Relaxed structures from a DFT study of an adlayer of TiCp on Si-terminated C49-TiSi2(021) (axes a < c < b)

They can include metastable forms and reference structures, such as a clean host or a free molecule. Learned potentials proposed many of the starting structures, and made any amorphous part.

A slab (C35H35Si84Ti49), relaxed in rev-vdW-DF2 with the first 70 atoms held:
203
Lattice="14.5656 0 0 -6.4782 13.0456 0 0 0 27.5" pbc="T T F"
Si 7.088 1.365 6
Si 4.082 3.228 6
Si 1.076 5.092 6
Si -1.93 6.956 6
Si 9.629 8.819 6
Si 6.623 10.683 6
Si 3.616 12.547 6
Si 0.186 0.299 6.371
Si 11.745 2.163 6.371
Si 8.739 4.027 6.371
Si 5.732 5.89 6.371
Si 2.726 7.754 6.371
Si -0.28 9.618 6.371
Si -3.286 11.481 6.371
Ti 4.557 0.638 7.026
Ti 1.551 2.502 7.026
Ti -1.455 4.365 7.026
Ti 10.104 6.229 7.026
Ti 7.098 8.092 7.026
Ti 4.091 9.956 7.026
Ti 1.085 11.82 7.026
Ti 9.312 1.595 7.299
Ti 6.306 3.459 7.299
Ti 3.3 5.322 7.299
Ti 0.293 7.186 7.299
Ti -2.713 9.05 7.299
Ti 8.846 10.913 7.299
Ti 5.84 12.777 7.299
Si 2.124 0.07 7.954
Si -0.882 1.933 7.954
Si 10.677 3.797 7.954
Si 7.671 5.661 7.954
Si 4.665 7.524 7.954
Si 1.658 9.388 7.954
Si -1.348 11.252 7.954
Si 6.78 0.868 8.325
Si 3.774 2.732 8.325
Si 0.768 4.595 8.325
Si -2.238 6.459 8.325
Si 9.321 8.323 8.325
Si 6.315 10.186 8.325
Si 3.309 12.05 8.325
Si 10.971 0.914 9.162
Si 7.964 2.778 9.162
Si 4.958 4.641 9.162
Si 1.952 6.505 9.162
Si -1.054 8.369 9.162
Si -4.061 10.232 9.162
Si 7.499 12.096 9.162
Si 1.062 1.712 9.533
Si 12.621 3.576 9.533
Si 9.615 5.44 9.533
Si 6.608 7.303 9.533
Si 3.602 9.167 9.533
Si 0.596 11.031 9.533
Si -2.41 12.894 9.533
Ti 8.439 0.187 10.188
Ti 5.433 2.051 10.188
Ti 2.427 3.915 10.188
Ti -0.579 5.778 10.188
Ti -3.586 7.642 10.188
Ti 7.974 9.506 10.188
Ti 4.967 11.369 10.188
Ti 13.194 1.145 10.46
Ti 10.188 3.008 10.46
Ti 7.182 4.872 10.46
Ti 4.176 6.736 10.46
Ti 1.169 8.599 10.46
Ti -1.837 10.463 10.46
Ti -4.843 12.326 10.46
Si 3.01 1.476 11.117
Si -0.014 3.351 11.118
Si 11.552 5.204 11.136
Si 8.564 7.065 11.099
Si 5.526 8.939 11.098
Si 2.524 10.794 11.124
Si -0.477 12.667 11.128
Si 10.636 0.403 11.525
Si 7.644 2.263 11.53
Si 4.635 4.118 11.517
Si 1.636 5.991 11.51
Si -1.367 7.846 11.518
Si -4.37 9.722 11.502
Si 7.167 11.566 11.503
Si 0.244 0.406 12.31
Si 5.801 6.022 12.317
Si -0.179 9.742 12.305
Si -3.196 11.621 12.328
Si 11.808 2.28 12.374
Si 8.812 4.152 12.366
Si 2.804 7.88 12.37
Si 1.949 3.131 12.738
Si 7.493 8.713 12.691
Si 4.483 10.598 12.746
Si 4.951 1.291 12.791
Si -1.082 5.008 12.761
Si 10.533 6.861 12.756
Si 1.472 12.482 12.8
Ti 8.9 10.968 13.348
Ti 9.342 1.665 13.398
Ti 6.324 3.503 13.397
Ti 3.326 5.371 13.359
Ti 0.333 7.199 13.388
Ti -2.702 9.108 13.377
Ti 5.858 12.811 13.36
Ti 2.425 0.691 13.539
Ti -0.488 2.491 13.521
Ti 11.04 4.398 13.539
Ti 8.014 6.293 13.498
Ti 5.079 8.112 13.514
Ti -0.955 11.81 13.544
Ti 2.021 10.011 13.551
Si 0.906 4.723 14.244
Si 9.373 8.528 14.194
Si 6.497 10.316 14.183
Si 3.817 2.955 14.332
Si 3.373 12.203 14.31
Si 6.877 0.982 14.389
Si -2.063 6.727 14.482
Si 0.098 0.161 14.636
Si -0.419 9.406 14.629
Si 5.671 5.772 14.666
Si -3.306 11.479 14.684
Si 11.747 2.116 14.792
Si 8.686 4.102 14.78
Si 2.719 7.717 14.808
Ti 4.517 0.821 15.504
Ti -1.344 4.398 15.466
Ti 10.132 6.496 15.484
Ti 4.388 10.112 15.514
Ti 1.361 9.195 16.318
H 9.347 0.454 16.432
Ti 10.321 3.312 16.516
Ti 4.535 7.199 16.458
H 7.673 8.065 16.516
H 1.16 2.952 16.642
H 2.951 4.681 16.647
H 7.416 2.262 16.719
H 7.298 10.473 16.655
H 5.723 12.642 16.717
H -4.507 9.262 16.946
C 6.242 10.483 16.914
C 0.284 3.473 17.013
H 5.602 4.378 16.968
H 0.916 5.626 17.032
C 8.551 7.597 16.952
H -1.624 8.829 16.976
H -0.558 11.285 17.026
C 5.439 11.643 17.044
H 1.932 0.32 17.12
C 9.822 8.218 17.143
C 9.354 1.259 17.163
H 13.412 1.801 17.233
C 0.151 4.881 17.218
C 2.973 0.57 17.311
C 8.33 2.231 17.305
C -0.944 2.865 17.3
C 3.573 5.25 17.331
H 7.867 5.512 17.262
C 8.655 6.251 17.341
C 3.516 1.872 17.427
H 2.971 2.804 17.382
C 5.484 9.361 17.409
C 4.987 5.124 17.461
C -0.704 9.112 17.481
C -2.446 12.686 17.523
C -1.88 3.895 17.649
C -1.174 5.142 17.628
C 10.712 7.245 17.644
C -0.172 10.43 17.563
C 4.191 11.262 17.598
H -2.555 11.606 17.558
C 4.902 1.753 17.693
C 5.225 0.38 17.753
C 10.002 6.005 17.764
H 5.958 8.439 17.769
H 3.365 11.93 17.804
H 5.592 2.57 17.869
H -1.592 6.101 17.893
C 4.222 9.875 17.871
H -2.842 7.446 17.974
H -0.262 13.036 17.963
C 10.371 1.539 18.115
H 11.767 3.726 18.213
C 3.142 6.294 18.191
C 0.166 8.259 18.206
H 11.279 0.967 18.283
H 10.341 5.149 18.34
H 2.12 6.609 18.348
C 8.704 3.107 18.351
C 5.42 6.106 18.392
H 0.044 7.194 18.364
H 3.483 9.323 18.426
C 1.003 10.393 18.355
H 1.619 11.247 18.623
H 8.126 3.948 18.725
H 6.442 6.28 18.722
C 4.28 6.82 18.842
C 1.209 9.049 18.754
C 9.956 2.675 18.857
H 1.981 8.683 19.425
H 4.295 7.63 19.567
H 10.487 3.119 19.698

A slab (C35H35Si84Ti49), relaxed in rev-vdW-DF2 with the first 70 atoms held:
203
Lattice="14.5656 0 0 -6.4782 13.0456 0 0 0 27.5" pbc="T T F"
Si 7.088 1.365 6
Si 4.082 3.228 6
Si 1.076 5.092 6
Si -1.93 6.956 6
Si 9.629 8.819 6
Si 6.623 10.683 6
Si 3.616 12.547 6
Si 0.186 0.299 6.371
Si 11.745 2.163 6.371
Si 8.739 4.027 6.371
Si 5.732 5.89 6.371
Si 2.726 7.754 6.371
Si -0.28 9.618 6.371
Si -3.286 11.481 6.371
Ti 4.557 0.638 7.026
Ti 1.551 2.502 7.026
Ti -1.455 4.365 7.026
Ti 10.104 6.229 7.026
Ti 7.098 8.092 7.026
Ti 4.091 9.956 7.026
Ti 1.085 11.82 7.026
Ti 9.312 1.595 7.299
Ti 6.306 3.459 7.299
Ti 3.3 5.322 7.299
Ti 0.293 7.186 7.299
Ti -2.713 9.05 7.299
Ti 8.846 10.913 7.299
Ti 5.84 12.777 7.299
Si 2.124 0.07 7.954
Si -0.882 1.933 7.954
Si 10.677 3.797 7.954
Si 7.671 5.661 7.954
Si 4.665 7.524 7.954
Si 1.658 9.388 7.954
Si -1.348 11.252 7.954
Si 6.78 0.868 8.325
Si 3.774 2.732 8.325
Si 0.768 4.595 8.325
Si -2.238 6.459 8.325
Si 9.321 8.323 8.325
Si 6.315 10.186 8.325
Si 3.309 12.05 8.325
Si 10.971 0.914 9.162
Si 7.964 2.778 9.162
Si 4.958 4.641 9.162
Si 1.952 6.505 9.162
Si -1.054 8.369 9.162
Si -4.061 10.232 9.162
Si 7.499 12.096 9.162
Si 1.062 1.712 9.533
Si 12.621 3.576 9.533
Si 9.615 5.44 9.533
Si 6.608 7.303 9.533
Si 3.602 9.167 9.533
Si 0.596 11.031 9.533
Si -2.41 12.894 9.533
Ti 8.439 0.187 10.188
Ti 5.433 2.051 10.188
Ti 2.427 3.915 10.188
Ti -0.579 5.778 10.188
Ti -3.586 7.642 10.188
Ti 7.974 9.506 10.188
Ti 4.967 11.369 10.188
Ti 13.194 1.145 10.46
Ti 10.188 3.008 10.46
Ti 7.182 4.872 10.46
Ti 4.176 6.736 10.46
Ti 1.169 8.599 10.46
Ti -1.837 10.463 10.46
Ti -4.843 12.326 10.46
Si 3.008 1.466 11.116
Si -0.003 3.352 11.107
Si 11.55 5.199 11.122
Si 8.552 7.082 11.108
Si 5.519 8.936 11.116
Si 2.536 10.795 11.126
Si -0.477 12.662 11.126
Si 10.645 0.408 11.526
Si 7.655 2.263 11.528
Si 4.641 4.11 11.518
Si 1.637 5.981 11.508
Si -1.384 7.838 11.505
Si -4.388 9.727 11.5
Si 7.164 11.578 11.513
Si 0.281 0.432 12.294
Si 5.806 6.031 12.3
Si -0.214 9.722 12.312
Si 11.828 2.289 12.369
Si 8.812 4.155 12.381
Si 2.798 7.862 12.376
Si -3.222 11.603 12.377
Si 1.988 3.117 12.738
Si -1.074 5.013 12.722
Si 10.523 6.848 12.726
Si 7.439 8.762 12.748
Si 4.946 1.274 12.773
Si 4.491 10.586 12.777
Si 1.481 12.453 12.778
Ti 3.334 5.362 13.35
Ti 0.314 7.21 13.348
Ti -2.702 9.094 13.34
Ti 8.861 10.973 13.338
Ti 9.354 1.663 13.406
Ti 6.341 3.482 13.396
Ti 5.847 12.816 13.38
Ti 2.457 0.685 13.538
Ti -0.458 2.527 13.492
Ti 11.058 4.416 13.524
Ti 8.016 6.304 13.497
Ti 5.058 8.093 13.542
Ti 1.967 9.977 13.546
Ti -0.956 11.788 13.548
Si 9.389 8.543 14.137
Si 0.952 4.72 14.21
Si 6.906 1.005 14.288
Si 3.376 12.214 14.294
Si 3.823 2.901 14.374
Si -2.092 6.781 14.415
Si 6.45 10.314 14.388
Si 0.057 0.163 14.619
Si 5.656 5.717 14.626
Si -0.389 9.438 14.641
Si 11.85 2.163 14.797
Si 8.736 4.157 14.821
Si 2.66 7.685 14.785
Si -3.332 11.402 14.789
Ti -1.262 4.594 15.401
Ti 4.651 0.707 15.48
Ti 10.11 6.563 15.486
Ti 4.115 10.048 15.485
H 9.003 1.073 16.268
Ti 4.456 6.978 16.409
Ti -4.743 12.761 16.398
Ti 10.584 3.519 16.471
H 7.443 7.744 16.493
H 9.539 9.469 16.451
H 3.611 4.044 16.775
H 0.983 6.17 16.776
C 9.553 8.44 16.802
H 1.277 3.478 16.871
C 8.435 7.554 16.901
H 7.595 10.693 16.876
H 13.326 0.229 16.986
H 6.243 4.562 17.001
H 1.457 10.29 17.008
H -0.517 11.418 16.973
H 7.286 0.711 17.129
C 9.364 1.664 17.108
C 0.368 4.03 17.104
C 0.213 5.453 17.056
C 6.22 0.583 17.244
C 2.521 10.279 17.227
C -0.942 12.391 17.199
H 3.083 12.424 17.169
C 3.39 11.395 17.274
H 7.696 3.111 17.443
C 4.05 4.83 17.387
C -1.12 5.768 17.38
C 10.671 7.811 17.41
C 8.096 11.472 17.448
C -0.867 3.468 17.462
C 5.443 5.11 17.491
H -1.529 6.767 17.463
H -2.914 8.266 17.53
C 7.71 12.842 17.488
H 11.349 0.728 17.551
C 5.288 1.603 17.574
H -1.097 2.414 17.561
C -1.82 4.531 17.605
C 8.868 6.388 17.562
C 3.282 9.132 17.566
C 4.699 10.938 17.582
C -2.294 12.639 17.557
C 10.625 1.511 17.746
H 5.494 2.659 17.693
C 8.698 2.777 17.686
H 2.83 8.157 17.73
H 5.587 11.544 17.709
H -3.002 11.835 17.741
C 4.025 0.992 17.787
H 8.263 5.513 17.776
C 4.636 9.53 17.779
C 10.246 6.539 17.884
H 3.137 1.512 18.141
H 5.463 8.919 18.135
H 11.819 4.44 18.168
C 3.353 5.755 18.203
C 0.544 0.483 18.327
C -5.322 11.314 18.265
H 2.282 5.78 18.374
C 5.599 6.214 18.375
H 10.821 5.889 18.529
H -4.804 10.381 18.469
H 0.537 1.543 18.57
C 10.736 2.528 18.715
C 9.559 3.327 18.666
H 6.537 6.68 18.666
C 4.313 6.597 18.82
C -5.006 12.582 18.817
H 9.34 4.177 19.309
H 11.581 2.676 19.384
H 4.099 7.407 19.512
H -4.184 12.793 19.495

A slab (C40H40Si84Ti50), relaxed in rev-vdW-DF2 with the first 70 atoms held:
214
Lattice="14.5656 0 0 -6.4782 13.0456 0 0 0 27.5" pbc="T T F"
Si 7.088 1.365 6
Si 4.082 3.228 6
Si 1.076 5.092 6
Si -1.93 6.956 6
Si 9.629 8.819 6
Si 6.623 10.683 6
Si 3.616 12.547 6
Si 0.186 0.299 6.371
Si 11.745 2.163 6.371
Si 8.739 4.027 6.371
Si 5.732 5.89 6.371
Si 2.726 7.754 6.371
Si -0.28 9.618 6.371
Si -3.286 11.481 6.371
Ti 4.557 0.638 7.026
Ti 1.551 2.502 7.026
Ti -1.455 4.365 7.026
Ti 10.104 6.229 7.026
Ti 7.098 8.092 7.026
Ti 4.091 9.956 7.026
Ti 1.085 11.82 7.026
Ti 9.312 1.595 7.299
Ti 6.306 3.459 7.299
Ti 3.3 5.322 7.299
Ti 0.293 7.186 7.299
Ti -2.713 9.05 7.299
Ti 8.846 10.913 7.299
Ti 5.84 12.777 7.299
Si 2.124 0.07 7.954
Si -0.882 1.933 7.954
Si 10.677 3.797 7.954
Si 7.671 5.661 7.954
Si 4.665 7.524 7.954
Si 1.658 9.388 7.954
Si -1.348 11.252 7.954
Si 6.78 0.868 8.325
Si 3.774 2.732 8.325
Si 0.768 4.595 8.325
Si -2.238 6.459 8.325
Si 9.321 8.323 8.325
Si 6.315 10.186 8.325
Si 3.309 12.05 8.325
Si 10.971 0.914 9.162
Si 7.964 2.778 9.162
Si 4.958 4.641 9.162
Si 1.952 6.505 9.162
Si -1.054 8.369 9.162
Si -4.061 10.232 9.162
Si 7.499 12.096 9.162
Si 1.062 1.712 9.533
Si 12.621 3.576 9.533
Si 9.615 5.44 9.533
Si 6.608 7.303 9.533
Si 3.602 9.167 9.533
Si 0.596 11.031 9.533
Si -2.41 12.894 9.533
Ti 8.439 0.187 10.188
Ti 5.433 2.051 10.188
Ti 2.427 3.915 10.188
Ti -0.579 5.778 10.188
Ti -3.586 7.642 10.188
Ti 7.974 9.506 10.188
Ti 4.967 11.369 10.188
Ti 13.194 1.145 10.46
Ti 10.188 3.008 10.46
Ti 7.182 4.872 10.46
Ti 4.176 6.736 10.46
Ti 1.169 8.599 10.46
Ti -1.837 10.463 10.46
Ti -4.843 12.326 10.46
Si 3.004 1.47 11.109
Si -0.016 3.354 11.107
Si 11.551 5.205 11.132
Si 8.561 7.066 11.108
Si 5.528 8.938 11.103
Si 2.53 10.791 11.106
Si -0.481 12.665 11.109
Si 10.648 0.405 11.522
Si 7.648 2.265 11.526
Si 4.634 4.118 11.519
Si 1.634 5.993 11.511
Si -1.369 7.849 11.516
Si -4.376 9.725 11.511
Si 7.177 11.571 11.511
Si 5.798 6.016 12.339
Si -0.182 9.753 12.29
Si 0.262 0.395 12.36
Si 11.829 2.286 12.361
Si 8.817 4.152 12.367
Si 2.791 7.877 12.376
Si -3.219 11.601 12.402
Si 4.956 1.283 12.734
Si 1.949 3.126 12.703
Si 7.489 8.706 12.715
Si 4.466 10.608 12.727
Si 1.48 12.471 12.732
Si -1.074 5.018 12.752
Si 10.53 6.856 12.759
Ti 9.361 1.665 13.381
Ti 6.331 3.502 13.394
Ti 3.326 5.377 13.362
Ti 0.326 7.211 13.391
Ti -2.703 9.088 13.371
Ti 8.874 10.945 13.366
Ti 5.858 12.812 13.37
Ti 2.452 0.701 13.537
Ti -0.463 2.509 13.504
Ti 11.057 4.394 13.531
Ti 8.014 6.278 13.511
Ti 5.054 8.105 13.517
Ti 1.998 10.018 13.531
Ti -0.948 11.829 13.521
Si 0.94 4.718 14.225
Si 9.381 8.51 14.22
Si 6.437 10.311 14.178
Si 6.923 0.976 14.285
Si 3.8 2.958 14.258
Si 3.334 12.227 14.275
Si -2.07 6.707 14.457
Si -0.43 9.429 14.606
Si 0.098 0.141 14.75
Si 5.649 5.777 14.707
Si 11.826 2.145 14.78
Si 8.717 4.079 14.789
Si 2.673 7.732 14.83
Si -3.232 11.483 14.862
Ti 4.621 0.884 15.408
Ti 4.229 10.1 15.442
Ti -1.265 4.423 15.46
Ti 10.134 6.403 15.479
Ti 1.301 9.252 16.343
H 10.096 0.401 16.419
H 7.92 1.778 16.44
Ti 10.448 3.367 16.518
Ti 4.505 7.269 16.494
H 7.021 10.608 16.497
Ti -4.593 12.774 16.529
H 1.315 3.05 16.613
H 7.745 8.051 16.56
H 5.374 12.682 16.607
C 5.982 10.558 16.778
H 6.441 2.857 16.858
H 3.81 3.36 16.898
H 1.043 5.739 16.941
H -1.626 8.499 16.929
H -4.325 9.069 16.945
H -1.004 11.103 16.884
C 5.129 11.675 16.934
C 0.436 3.569 16.991
H 2.909 4.861 16.965
C 8.602 7.523 16.974
C 9.904 1.177 17.146
C 5.662 2.146 17.107
C 4.281 2.411 17.06
C 8.713 1.928 17.16
H 5.609 4.555 17.236
C 0.295 4.982 17.158
H 7.795 5.475 17.245
C 9.912 8.06 17.169
H 8.583 10.201 17.179
H 13.575 1.897 17.259
C -0.784 2.961 17.322
C 8.628 6.165 17.326
C 5.319 9.399 17.318
C 3.575 1.218 17.409
C 5.838 0.783 17.48
C -0.796 8.958 17.462
C -0.482 10.347 17.462
C 3.925 11.234 17.536
H 6.786 0.263 17.558
C -1.018 5.239 17.595
C 3.577 5.449 17.582
C 4.576 0.223 17.719
C -1.72 3.992 17.677
C 4.992 5.32 17.684
C 9.965 5.828 17.727
C 10.737 7.034 17.656
H 5.89 8.552 17.722
C 8.899 11.068 17.74
H 7.144 12.468 17.672
H 2.564 1.307 17.833
H -1.42 6.207 17.841
C 4.041 9.856 17.811
H 3.065 11.851 17.767
H -2.817 7.174 18.006
C 8.156 12.255 17.981
H -2.079 12.261 18.069
C 10.738 1.641 18.192
C 8.79 2.87 18.214
H 11.947 3.838 18.274
H 10.237 4.961 18.326
C 0.165 8.3 18.269
C 0.663 10.541 18.277
C 3.174 6.541 18.392
H 3.341 9.275 18.383
H -3.624 10.438 18.426
C -4.412 11.187 18.396
H 11.722 1.259 18.457
H 8.025 3.588 18.503
C 5.454 6.348 18.541
H 0.192 7.241 18.501
H 1.135 11.493 18.504
H 2.156 6.862 18.555
C 0.869 0.061 18.775
H 6.488 6.53 18.827
C 1.056 9.277 18.783
C 10.041 2.684 18.855
C 4.331 7.084 18.989
H 0.588 1.051 19.132
C -4.399 12.429 19.06
H 1.84 9.093 19.513
H 10.399 3.235 19.726
H 4.373 7.932 19.667
H -3.581 12.829 19.652

A slab (C40H40Si84Ti50), relaxed in rev-vdW-DF2 with the first 70 atoms held:
214
Lattice="14.5656 0 0 -6.4782 13.0456 0 0 0 27.5" pbc="T T F"
Si 7.088 1.365 6
Si 4.082 3.228 6
Si 1.076 5.092 6
Si -1.93 6.956 6
Si 9.629 8.819 6
Si 6.623 10.683 6
Si 3.616 12.547 6
Si 0.186 0.299 6.371
Si 11.745 2.163 6.371
Si 8.739 4.027 6.371
Si 5.732 5.89 6.371
Si 2.726 7.754 6.371
Si -0.28 9.618 6.371
Si -3.286 11.481 6.371
Ti 4.557 0.638 7.026
Ti 1.551 2.502 7.026
Ti -1.455 4.365 7.026
Ti 10.104 6.229 7.026
Ti 7.098 8.092 7.026
Ti 4.091 9.956 7.026
Ti 1.085 11.82 7.026
Ti 9.312 1.595 7.299
Ti 6.306 3.459 7.299
Ti 3.3 5.322 7.299
Ti 0.293 7.186 7.299
Ti -2.713 9.05 7.299
Ti 8.846 10.913 7.299
Ti 5.84 12.777 7.299
Si 2.124 0.07 7.954
Si -0.882 1.933 7.954
Si 10.677 3.797 7.954
Si 7.671 5.661 7.954
Si 4.665 7.524 7.954
Si 1.658 9.388 7.954
Si -1.348 11.252 7.954
Si 6.78 0.868 8.325
Si 3.774 2.732 8.325
Si 0.768 4.595 8.325
Si -2.238 6.459 8.325
Si 9.321 8.323 8.325
Si 6.315 10.186 8.325
Si 3.309 12.05 8.325
Si 10.971 0.914 9.162
Si 7.964 2.778 9.162
Si 4.958 4.641 9.162
Si 1.952 6.505 9.162
Si -1.054 8.369 9.162
Si -4.061 10.232 9.162
Si 7.499 12.096 9.162
Si 1.062 1.712 9.533
Si 12.621 3.576 9.533
Si 9.615 5.44 9.533
Si 6.608 7.303 9.533
Si 3.602 9.167 9.533
Si 0.596 11.031 9.533
Si -2.41 12.894 9.533
Ti 8.439 0.187 10.188
Ti 5.433 2.051 10.188
Ti 2.427 3.915 10.188
Ti -0.579 5.778 10.188
Ti -3.586 7.642 10.188
Ti 7.974 9.506 10.188
Ti 4.967 11.369 10.188
Ti 13.194 1.145 10.46
Ti 10.188 3.008 10.46
Ti 7.182 4.872 10.46
Ti 4.176 6.736 10.46
Ti 1.169 8.599 10.46
Ti -1.837 10.463 10.46
Ti -4.843 12.326 10.46
Si 3.007 1.472 11.104
Si -0.019 3.355 11.108
Si 11.55 5.207 11.132
Si 8.558 7.068 11.107
Si 5.527 8.935 11.108
Si 2.538 10.793 11.109
Si -0.479 12.656 11.106
Si 10.653 0.404 11.526
Si 7.653 2.263 11.522
Si 4.632 4.12 11.51
Si 1.638 5.997 11.511
Si -1.38 7.856 11.516
Si -4.377 9.72 11.511
Si 7.175 11.574 11.519
Si 0.27 0.413 12.341
Si -0.202 9.766 12.29
Si 11.824 2.29 12.367
Si 8.813 4.157 12.362
Si 5.785 6.002 12.36
Si 2.804 7.869 12.403
Si -3.205 11.595 12.378
Si 4.976 1.265 12.727
Si 1.928 3.124 12.714
Si 7.481 8.726 12.701
Si 4.492 10.602 12.732
Si 1.494 12.464 12.731
Si -1.082 5.027 12.757
Si 10.52 6.862 12.752
Ti 9.355 1.672 13.382
Ti 6.331 3.492 13.37
Ti 3.318 5.363 13.364
Ti 0.325 7.214 13.369
Ti -2.704 9.092 13.391
Ti 8.885 10.962 13.362
Ti 5.869 12.821 13.394
Ti 2.472 0.678 13.519
Ti -0.479 2.516 13.511
Ti 11.045 4.404 13.531
Ti 8.002 6.293 13.505
Ti 5.085 8.1 13.537
Ti 1.998 10.004 13.522
Ti -0.934 11.837 13.531
Si 3.833 2.898 14.177
Si 0.913 4.735 14.216
Si 9.355 8.534 14.225
Si 6.93 0.971 14.276
Si 6.508 10.312 14.252
Si 3.341 12.229 14.285
Si -2.086 6.722 14.455
Si -0.382 9.398 14.606
Si 0.123 0.173 14.711
Si 11.805 2.17 14.79
Si 8.69 4.095 14.781
Si 5.631 5.744 14.751
Si -3.278 11.428 14.834
Si 2.708 7.804 14.863
Ti 4.629 0.831 15.444
Ti 4.29 10.129 15.405
Ti -1.304 4.474 15.478
Ti 10.079 6.43 15.458
Ti -1.297 10.878 16.342
H 10.104 0.439 16.44
H 7.902 1.776 16.424
H 1.243 3.071 16.545
Ti 10.401 3.409 16.516
H 3.849 3.567 16.492
Ti 4.476 7.166 16.531
Ti -4.506 12.866 16.501
H 6.437 3.011 16.601
H 7.714 8.135 16.627
C 4.264 2.613 16.775
H 5.258 12.64 16.838
C 5.643 2.344 16.929
H 1.047 5.759 16.928
H -0.661 7.926 16.933
H -4.321 9.086 16.941
H 1.391 9.641 16.878
H 6.879 10.509 16.867
C 0.391 3.604 16.962
C 8.571 7.577 16.999
H 8.618 10.358 17.006
C 5.821 10.508 17.042
C 8.685 1.948 17.15
C 4.97 11.627 17.093
C 9.887 1.216 17.16
H 13.482 1.971 17.244
H 2.792 4.774 17.203
C 0.29 5.016 17.157
C 9.9 8.078 17.157
C 3.52 1.506 17.32
C -0.835 3.024 17.323
H 7.708 5.556 17.271
C 8.57 6.214 17.328
H 7.142 12.642 17.265
C 5.069 9.346 17.4
C 5.783 1.071 17.534
C -0.62 8.875 17.464
C 0.483 9.775 17.458
C 3.674 11.179 17.477
C 10.717 7.016 17.588
C 8.851 11.226 17.611
H 2.787 11.798 17.561
H 2.508 1.642 17.723
C -1.728 4.071 17.731
H 5.464 4.5 17.681
C -0.993 5.299 17.654
C 9.912 5.832 17.675
C 3.733 9.8 17.718
C 8.104 12.435 17.708
C 4.497 0.564 17.813
H 6.718 0.575 17.766
C 3.43 5.449 17.755
H -2.801 7.087 17.826
H 5.599 8.48 17.823
C 4.826 5.313 17.99
H -1.314 6.267 18.008
H 2.911 9.196 18.071
C 10.701 1.704 18.211
C 8.733 2.902 18.196
H 11.942 3.928 18.332
H 10.177 4.96 18.27
C -1.634 9.444 18.273
C 0.15 10.889 18.27
C 2.981 6.628 18.407
H 1.958 6.997 18.441
C -4.552 11.361 18.412
H -2.189 12.726 18.388
H 11.685 1.338 18.497
H 7.955 3.612 18.465
H -2.593 8.997 18.512
H 0.793 11.737 18.493
C 0.734 0.268 18.555
H -3.807 10.595 18.576
H 0.436 1.276 18.835
C 5.235 6.413 18.776
C -1.155 10.679 18.781
C 9.98 2.742 18.855
C -4.582 12.642 19.002
H 6.248 6.605 19.128
C 4.09 7.197 19.062
H -1.666 11.302 19.51
H 2.639 0.017 19.674
H 10.317 3.306 19.724
H 4.087 8.11 19.651
